Relaxed surfaces of MgAlSi (Pnma)

Miller indices refer to the conventional cell with roughly a = 6.7 Å, b = 4.0 Å, c = 8.1 Å. A slab's termination, or an adsorbate's site, needn't be the most stable one. Unless it was free, the lattice is the bulk crystal's, which may come from another functional.

A (210) slab with H added as an adsorbate (12 Al, 1 H, 12 Mg and 12 Si atoms), relaxed in RPBE with the first 18 atoms held:
37
Lattice="8.1209 0 0 0 10.4993 0 0 0 20.8567" pbc="T T F"
Si 2.922 2.623 5.77
Si 1.139 7.873 5.77
Mg 1.418 5.01 6.168
Mg 2.642 10.26 6.168
Al 0.504 1.932 6.559
Al 3.556 7.181 6.559
Al 4.449 4.569 6.678
Al 7.732 9.819 6.678
Mg 5.323 1.578 6.92
Mg 6.859 6.828 6.92
Si 7.112 3.954 7.203
Si 5.069 9.204 7.203
Mg 2.691 2.766 8.589
Mg 1.37 8.016 8.589
Si 0.99 0.357 8.654
Si 3.071 5.606 8.654
Al 0.528 5.01 9.103
Al 3.533 10.26 9.103
Al 7.601 2.346 9.244
Al 4.578 7.594 9.241
Mg 6.715 9.819 9.607
Si 5.085 1.713 9.738
Si 7.139 7.02 9.717
Mg 5.429 4.585 9.758
Si 1.01 3.4 11.14
Si 3.08 8.651 11.153
Mg 1.335 0.542 11.413
Mg 2.786 5.764 11.435
Al 3.656 2.781 11.679
Al 0.467 7.962 11.685
Al 7.62 5.407 11.795
Al 4.543 0.188 11.867
Mg 6.688 2.388 12.121
Mg 5.492 7.534 12.094
Si 7.038 9.958 12.538
Si 5.189 4.727 12.574
H 7.162 9.923 14.051

A (210) slab with H added as an adsorbate (12 Al, 1 H, 12 Mg and 12 Si atoms), relaxed in RPBE with the first 18 atoms held:
37
Lattice="8.1209 0 0 0 10.4993 0 0 0 20.8567" pbc="T T F"
Si 2.922 2.623 5.77
Si 1.139 7.873 5.77
Mg 1.418 5.01 6.168
Mg 2.642 10.26 6.168
Al 0.504 1.932 6.559
Al 3.556 7.181 6.559
Al 4.449 4.569 6.678
Al 7.732 9.819 6.678
Mg 5.323 1.578 6.92
Mg 6.859 6.828 6.92
Si 7.112 3.954 7.203
Si 5.069 9.204 7.203
Mg 2.691 2.766 8.589
Mg 1.37 8.016 8.589
Si 0.99 0.357 8.654
Si 3.071 5.606 8.654
Al 0.528 5.01 9.103
Al 3.533 10.26 9.103
Al 7.579 2.341 9.256
Al 4.593 7.617 9.269
Mg 5.462 4.634 9.736
Si 7.145 6.996 9.724
Mg 6.79 9.795 9.741
Si 5.028 1.749 9.775
Si 1.019 3.381 11.145
Si 3.052 8.691 11.188
Mg 1.193 0.488 11.393
Mg 2.78 5.838 11.446
Al 3.657 2.922 11.608
Al 4.679 0.099 11.742
Al 0.412 7.99 11.709
Al 7.644 5.403 11.814
Mg 6.74 2.371 12.182
Mg 5.498 7.58 12.186
H 3.543 1.367 12.546
Si 5.209 4.737 12.578
Si 7.014 9.957 12.597

A (210) slab with O added as an adsorbate (12 Al, 12 Mg, 1 O and 12 Si atoms), relaxed in RPBE with the first 18 atoms held:
37
Lattice="8.1209 0 0 0 10.4993 0 0 0 20.8567" pbc="T T F"
Si 2.922 2.623 5.77
Si 1.139 7.873 5.77
Mg 1.418 5.01 6.168
Mg 2.642 10.26 6.168
Al 0.504 1.932 6.559
Al 3.556 7.181 6.559
Al 4.449 4.569 6.678
Al 7.732 9.819 6.678
Mg 5.323 1.578 6.92
Mg 6.859 6.828 6.92
Si 7.112 3.954 7.203
Si 5.069 9.204 7.203
Mg 2.691 2.766 8.589
Mg 1.37 8.016 8.589
Si 0.99 0.357 8.654
Si 3.071 5.606 8.654
Al 0.528 5.01 9.103
Al 3.533 10.26 9.103
Al 7.582 2.342 9.248
Al 4.615 7.581 9.241
Si 5.048 1.748 9.707
Mg 6.751 9.86 9.743
Mg 5.412 4.584 9.769
Si 7.158 7.001 9.775
Si 1.052 3.347 11.115
Si 3.107 8.69 11.124
Mg 1.285 0.546 11.423
Mg 2.681 5.822 11.615
Al 3.723 2.787 11.708
Al 0.488 8.116 11.672
Al 4.602 0.183 11.816
Al 7.683 5.34 11.781
Mg 5.483 7.617 12.145
Mg 6.754 2.333 12.212
O 0.864 6.484 12.401
Si 5.256 4.741 12.562
Si 7.026 9.978 12.572

A (112) slab with H added as an adsorbate (12 Al, 1 H, 12 Mg and 12 Si atoms), relaxed in RPBE with the first 18 atoms held:
37
Lattice="7.7919 0 0 -3.5549 10.6782 0 0 0 20.9397" pbc="T T F"
Si 2.397 2.156 5.955
Si -0.589 4.931 5.993
Al 1.002 6.931 6.12
Mg 4.554 4.083 6.362
Mg 3.171 9.32 6.441
Mg -0.406 1.979 6.46
Al -1.864 10.362 6.501
Al 4.613 0.989 6.623
Mg -1.917 7.248 6.899
Al 1.592 4.261 7.221
Si 3.201 6.403 7.199
Si 0.373 9.173 7.18
Al -1.009 4.709 8.509
Si 5.223 2.587 8.656
Si -3.332 10.568 8.654
Mg 2.481 1.838 8.799
Mg 1.07 7.054 9.101
Al 3.956 8.053 9.149
Al -1.161 9.356 9.28
Mg 1.728 10.367 9.372
Mg 3.878 4.896 9.644
Si 1.135 4.159 9.775
Si -1.675 6.842 9.79
Al -0.416 2.06 9.911
Si 3.167 0.318 11.223
Al 4.748 2.455 11.228
Si 2.419 8.239 11.233
Mg -3.07 10.171 11.551
Al 1.721 5.75 11.822
Al 4.643 7.042 11.942
Mg -1.046 4.736 12.048
Mg -0.396 8.061 12.001
Mg 1.794 2.635 12.068
Si 6.947 1.797 12.399
Si 3.937 4.567 12.492
Al 1.774 10.449 12.533
H 1.439 9.951 14.033

A (112) slab with H added as an adsorbate (12 Al, 1 H, 12 Mg and 12 Si atoms), relaxed in RPBE with the first 18 atoms held:
37
Lattice="7.7919 0 0 -3.5549 10.6782 0 0 0 20.9397" pbc="T T F"
Si 2.397 2.156 5.955
Si -0.589 4.931 5.993
Al 1.002 6.931 6.12
Mg 4.554 4.083 6.362
Mg 3.171 9.32 6.441
Mg -0.406 1.979 6.46
Al -1.864 10.362 6.501
Al 4.613 0.989 6.623
Mg -1.917 7.248 6.899
Al 1.592 4.261 7.221
Si 3.201 6.403 7.199
Si 0.373 9.173 7.18
Al -1.009 4.709 8.509
Si 5.223 2.587 8.656
Si -3.332 10.568 8.654
Mg 2.481 1.838 8.799
Mg 1.07 7.054 9.101
Al 3.956 8.053 9.149
Al -1.161 9.379 9.293
Mg 1.733 10.365 9.351
Mg 3.876 4.941 9.526
Si 1.163 4.175 9.783
Si -1.664 6.847 9.788
Al -0.435 2.038 9.918
Al 4.737 2.415 11.207
Si 3.124 0.313 11.254
Si 2.452 8.227 11.262
Mg -3.104 10.173 11.53
Mg -1.016 4.748 11.789
Al 1.692 5.751 11.856
Mg 1.728 2.615 12.025
Al 4.702 7.078 11.966
Mg -0.355 8.104 12.007
Si 6.911 1.791 12.433
Al 1.771 10.448 12.356
Si 3.927 4.575 12.465
H 4.152 4.289 13.937

A (112) slab with O added as an adsorbate (12 Al, 12 Mg, 1 O and 12 Si atoms), relaxed in RPBE with the first 18 atoms held:
37
Lattice="7.7919 0 0 -3.5549 10.6782 0 0 0 20.9397" pbc="T T F"
Si 2.397 2.156 5.955
Si -0.589 4.931 5.993
Al 1.002 6.931 6.12
Mg 4.554 4.083 6.362
Mg 3.171 9.32 6.441
Mg -0.406 1.979 6.46
Al -1.864 10.362 6.501
Al 4.613 0.989 6.623
Mg -1.917 7.248 6.899
Al 1.592 4.261 7.221
Si 3.201 6.403 7.199
Si 0.373 9.173 7.18
Al -1.009 4.709 8.509
Si 5.223 2.587 8.656
Si -3.332 10.568 8.654
Mg 2.481 1.838 8.799
Mg 1.07 7.054 9.101
Al 3.956 8.053 9.149
Al -1.153 9.362 9.304
Mg 1.737 10.37 9.337
Mg 3.878 4.893 9.618
Si 1.132 4.173 9.818
Si -1.681 6.863 9.752
Al -0.429 2.039 9.929
Al 4.753 2.431 11.193
Si 2.414 8.246 11.225
Si 3.161 0.269 11.272
Mg -3.064 10.121 11.565
Al 1.782 5.749 11.827
Al 4.589 7.012 11.869
Mg 1.816 2.572 12.021
Mg -0.377 7.833 12.083
Al 1.795 10.452 12.346
Si 6.952 1.777 12.436
Mg -1.113 4.611 12.439
Si 3.929 4.536 12.504
O 0.248 6.008 12.704

A (112) slab with O added as an adsorbate (12 Al, 12 Mg, 1 O and 12 Si atoms), relaxed in RPBE with the first 18 atoms held:
37
Lattice="7.7919 0 0 -3.5549 10.6782 0 0 0 20.9397" pbc="T T F"
Si 2.397 2.156 5.955
Si -0.589 4.931 5.993
Al 1.002 6.931 6.12
Mg 4.554 4.083 6.362
Mg 3.171 9.32 6.441
Mg -0.406 1.979 6.46
Al -1.864 10.362 6.501
Al 4.613 0.989 6.623
Mg -1.917 7.248 6.899
Al 1.592 4.261 7.221
Si 3.201 6.403 7.199
Si 0.373 9.173 7.18
Al -1.009 4.709 8.509
Si 5.223 2.587 8.656
Si -3.332 10.568 8.654
Mg 2.481 1.838 8.799
Mg 1.07 7.054 9.101
Al 3.956 8.053 9.149
Al -1.149 9.379 9.289
Mg 1.745 10.38 9.348
Mg 3.872 4.883 9.639
Si -1.671 6.882 9.745
Si 1.136 4.161 9.759
Al -0.434 2.095 9.934
Al 4.777 2.432 11.204
Si 3.155 0.256 11.264
Si 2.568 8.198 11.377
Mg -3.139 10.311 11.435
Al 1.723 5.639 11.856
Al 4.682 6.824 11.932
Mg 1.771 2.635 12.062
Mg -0.271 8.078 12.061
Al 1.822 10.459 12.369
Si 6.919 1.849 12.474
Si 3.924 4.423 12.491
Mg -1.06 5.07 12.791
O -1.676 7.03 12.978

A (112) slab (12 Al, 12 Mg and 12 Si atoms), relaxed in RPBE with the first 18 atoms held:
36
Lattice="7.7919 0 0 -3.5549 10.6782 0 0 0 20.9397" pbc="T T F"
Si 2.397 2.156 5.955
Si -0.589 4.931 5.993
Al 1.002 6.931 6.12
Mg 4.554 4.083 6.362
Mg 3.171 9.32 6.441
Mg -0.406 1.979 6.46
Al -1.864 10.362 6.501
Al 4.613 0.989 6.623
Mg -1.917 7.248 6.899
Al 1.592 4.261 7.221
Si 3.201 6.403 7.199
Si 0.373 9.173 7.18
Al -1.009 4.709 8.509
Si 5.223 2.587 8.656
Si -3.332 10.568 8.654
Mg 2.481 1.838 8.799
Mg 1.07 7.054 9.101
Al 3.956 8.053 9.149
Al -1.157 9.375 9.287
Mg 1.732 10.376 9.338
Mg 3.871 4.913 9.639
Si 1.13 4.167 9.785
Si -1.661 6.858 9.791
Al -0.428 2.049 9.925
Si 3.141 0.347 11.248
Al 4.758 2.481 11.211
Si 2.415 8.248 11.258
Mg -3.079 10.18 11.544
Al 1.729 5.751 11.827
Al 4.652 7.068 11.934
Mg -1.039 4.77 11.983
Mg -0.382 8.119 12.008
Mg 1.793 2.664 12.073
Al 1.786 10.485 12.315
Si 6.939 1.803 12.437
Si 3.959 4.588 12.488

A (001) slab with H added as an adsorbate (8 Al, 1 H, 8 Mg and 8 Si atoms), relaxed in RPBE with the first 12 atoms held:
25
Lattice="4.0629 6.6488 0 -4.0629 6.6488 0 0 0 21.1927" pbc="T T F"
Mg 1.016 3.482 6.079
Mg 1.016 10.13 6.079
Si -1.016 8.227 6.41
Si 3.047 8.227 6.41
Al -1.016 5.669 6.662
Al 3.047 5.669 6.662
Al -3.047 7.656 7.849
Al 1.016 7.656 7.849
Si -3.047 5.095 8.329
Si 1.016 5.095 8.329
Mg -1.016 3.116 8.748
Mg -1.016 9.765 8.748
Mg -1.025 6.414 9.897
Mg 3.038 6.374 9.892
Si 0.934 1.759 10.328
Si 0.987 8.412 10.425
Al 0.991 4.325 10.806
Al 1.069 10.987 10.831
Al -1.108 9.034 11.797
Al -1.028 2.406 12.056
Si -0.976 4.967 12.308
Si -0.976 11.483 12.255
Mg 1.192 6.71 12.607
Mg -3.075 6.82 12.607
H -1.555 8.125 13.165

A (001) slab with H added as an adsorbate (8 Al, 1 H, 8 Mg and 8 Si atoms), relaxed in RPBE with the first 12 atoms held:
25
Lattice="4.0629 6.6488 0 -4.0629 6.6488 0 0 0 21.1927" pbc="T T F"
Mg 1.016 3.482 6.079
Mg 1.016 10.13 6.079
Si -1.016 8.227 6.41
Si 3.047 8.227 6.41
Al -1.016 5.669 6.662
Al 3.047 5.669 6.662
Al -3.047 7.656 7.849
Al 1.016 7.656 7.849
Si -3.047 5.095 8.329
Si 1.016 5.095 8.329
Mg -1.016 3.116 8.748
Mg -1.016 9.765 8.748
Mg -1.016 6.404 9.892
Mg 3.047 6.374 9.898
Si 0.991 1.758 10.366
Si 1.041 8.407 10.366
Al 0.989 4.325 10.817
Al 1.043 10.974 10.817
Al -1.016 9.081 11.762
Al -1.016 2.358 12.057
Si -1.016 4.917 12.298
Si -1.016 11.525 12.268
Mg -3.06 6.763 12.592
Mg 1.029 6.763 12.592
H -1.016 8.042 13.096

A (001) slab with O added as an adsorbate (8 Al, 8 Mg, 1 O and 8 Si atoms), relaxed in RPBE with the first 12 atoms held:
25
Lattice="4.0629 6.6488 0 -4.0629 6.6488 0 0 0 21.1927" pbc="T T F"
Mg 1.016 3.482 6.079
Mg 1.016 10.13 6.079
Si -1.016 8.227 6.41
Si 3.047 8.227 6.41
Al -1.016 5.669 6.662
Al 3.047 5.669 6.662
Al -3.047 7.656 7.849
Al 1.016 7.656 7.849
Si -3.047 5.095 8.329
Si 1.016 5.095 8.329
Mg -1.016 3.116 8.748
Mg -1.016 9.765 8.748
Mg -1.016 6.415 9.891
Mg 3.047 6.436 9.904
Si 1.046 1.777 10.359
Si 0.985 8.426 10.359
Al 1.048 4.374 10.846
Al 0.983 11.023 10.846
Al -1.016 2.211 11.925
Al -1.016 9.236 11.935
Si -1.016 4.723 12.238
Si 3.047 5.085 12.318
Mg -2.661 6.864 12.702
Mg 0.63 6.864 12.702
O -1.016 7.957 13.156

A (001) slab (8 Al, 8 Mg and 8 Si atoms), relaxed in RPBE with the first 12 atoms held:
24
Lattice="4.0629 6.6488 0 -4.0629 6.6488 0 0 0 21.1927" pbc="T T F"
Mg 1.016 3.482 6.079
Mg 1.016 10.13 6.079
Si -1.016 8.227 6.41
Si 3.047 8.227 6.41
Al -1.016 5.669 6.662
Al 3.047 5.669 6.662
Al -3.047 7.656 7.849
Al 1.016 7.656 7.849
Si -3.047 5.095 8.329
Si 1.016 5.095 8.329
Mg -1.016 3.116 8.748
Mg -1.016 9.765 8.748
Mg -1.016 6.441 9.925
Mg 3.047 6.438 9.925
Si 1.015 1.772 10.349
Si 1.016 8.421 10.349
Al 1.018 4.329 10.828
Al 1.014 10.978 10.828
Al -1.016 2.35 11.998
Al -1.016 9.002 12.006
Si -1.016 4.906 12.261
Si -1.016 11.556 12.268
Mg -3.046 6.804 12.598
Mg 1.015 6.804 12.598
